Relaxed surfaces of LaPdCu (P-6m2)

Miller indices refer to the conventional cell with roughly a = 4.4 Å, c = 3.8 Å. A slab's termination, or an adsorbate's site, needn't be the most stable one. Unless it was free, the lattice is the bulk crystal's, which may come from another functional.

A (10-11) slab (4 Cu, 4 La and 4 Pd atoms), relaxed in RPBE with the first 6 atoms held:
12
Lattice="4.4836 0 0 2.2418 5.512 0 0 0 24.8263" pbc="T T F"
Pd 2.242 0.635 6.871
La 4.484 2.715 7.183
Cu 2.242 5.043 7.444
Pd 2.242 3.253 9.326
La 2.242 0.041 9.785
Cu 4.484 2.341 10.245
Pd 4.484 0.529 12.107
La 2.242 2.833 12.589
Cu 4.484 5.159 13.038
Pd 4.484 3.383 14.897
La 4.484 0.21 15.126
Cu 2.242 2.388 15.644

A (10-11) slab (4 Cu, 4 La and 4 Pd atoms), relaxed in RPBE with the first 6 atoms held:
12
Lattice="4.4836 0 0 2.2418 5.512 0 0 0 24.8263" pbc="T T F"
Cu 2.242 2.353 6.728
La 4.484 0.178 7.235
Pd 4.484 3.354 7.46
Cu 4.484 5.118 9.326
La 2.242 2.818 9.785
Pd 4.484 0.518 10.245
Cu 4.484 2.343 12.081
La 2.242 0.021 12.59
Pd 2.242 3.182 13.095
Cu 2.242 5.013 14.932
La 4.484 2.684 15.19
Pd 2.242 0.607 15.493

A (10-11) slab with H added as an adsorbate (12 Cu, 1 H, 12 La and 12 Pd atoms), relaxed in RPBE with the first 18 atoms held:
37
Lattice="6.7254 5.512 0 -6.7254 5.512 0 0 0 24.8263" pbc="T T F"
Pd -4.484 6.147 6.871
Pd 0 6.147 6.871
Pd 4.484 6.147 6.871
La 0 2.715 7.183
La -2.242 8.227 7.183
La 2.242 8.227 7.183
Cu -2.242 5.043 7.444
Cu 2.242 5.043 7.444
Cu 0 10.555 7.444
Pd -2.242 3.253 9.326
Pd 2.242 3.253 9.326
Pd 0 8.765 9.326
La -4.484 5.553 9.785
La 0 5.553 9.785
La 4.484 5.553 9.785
Cu 0 2.341 10.245
Cu -2.242 7.853 10.245
Cu 2.242 7.853 10.245
Pd 0.033 0.549 12.112
Pd -2.275 6.061 12.112
Pd 2.242 6.056 12.139
La -2.234 2.853 12.563
La 2.242 2.867 12.573
La -0.008 8.365 12.563
Cu -4.484 5.108 13.01
Cu -0.031 5.213 13.036
Cu 4.514 5.213 13.036
Pd 0.078 3.376 14.821
Pd 2.242 8.764 14.82
Pd -2.32 8.888 14.821
La 0.124 0.2 15.2
La 2.242 5.65 15.158
La -2.366 5.712 15.2
Cu -2.182 2.37 15.574
Cu -0.06 7.882 15.574
Cu 2.242 2.293 15.786
H -4.484 6.245 16.439

A (10-11) slab with H added as an adsorbate (12 Cu, 1 H, 12 La and 12 Pd atoms), relaxed in RPBE with the first 18 atoms held:
37
Lattice="6.7254 5.512 0 -6.7254 5.512 0 0 0 24.8263" pbc="T T F"
Cu -2.242 2.353 6.728
Cu 2.242 2.353 6.728
Cu 0 7.865 6.728
La 0 0.178 7.235
La -2.242 5.69 7.235
La 2.242 5.69 7.235
Pd 0 3.354 7.46
Pd -2.242 8.866 7.46
Pd 2.242 8.866 7.46
Cu -4.484 5.118 9.326
Cu 0 5.118 9.326
Cu 4.484 5.118 9.326
La -2.242 2.818 9.785
La 2.242 2.818 9.785
La 0 8.33 9.785
Pd 0 0.518 10.245
Pd -2.242 6.03 10.245
Pd 2.242 6.03 10.245
Cu 0.022 2.335 12.086
Cu -2.264 7.847 12.086
Cu 2.242 7.863 12.071
La -4.484 5.522 12.616
La -0.011 5.537 12.563
La 4.495 5.537 12.563
Pd 2.242 3.258 13.024
Pd -2.228 3.176 13.051
Pd -0.014 8.688 13.051
Cu -2.314 5.014 14.874
Cu 2.242 5.088 14.901
Cu 0.073 10.526 14.874
La 2.242 8.208 15.171
La 0.112 2.716 15.256
La -2.354 8.228 15.256
Pd -0.059 6.14 15.399
Pd 4.542 6.14 15.399
Pd -4.484 6.138 15.715
H 2.242 2.226 16.549
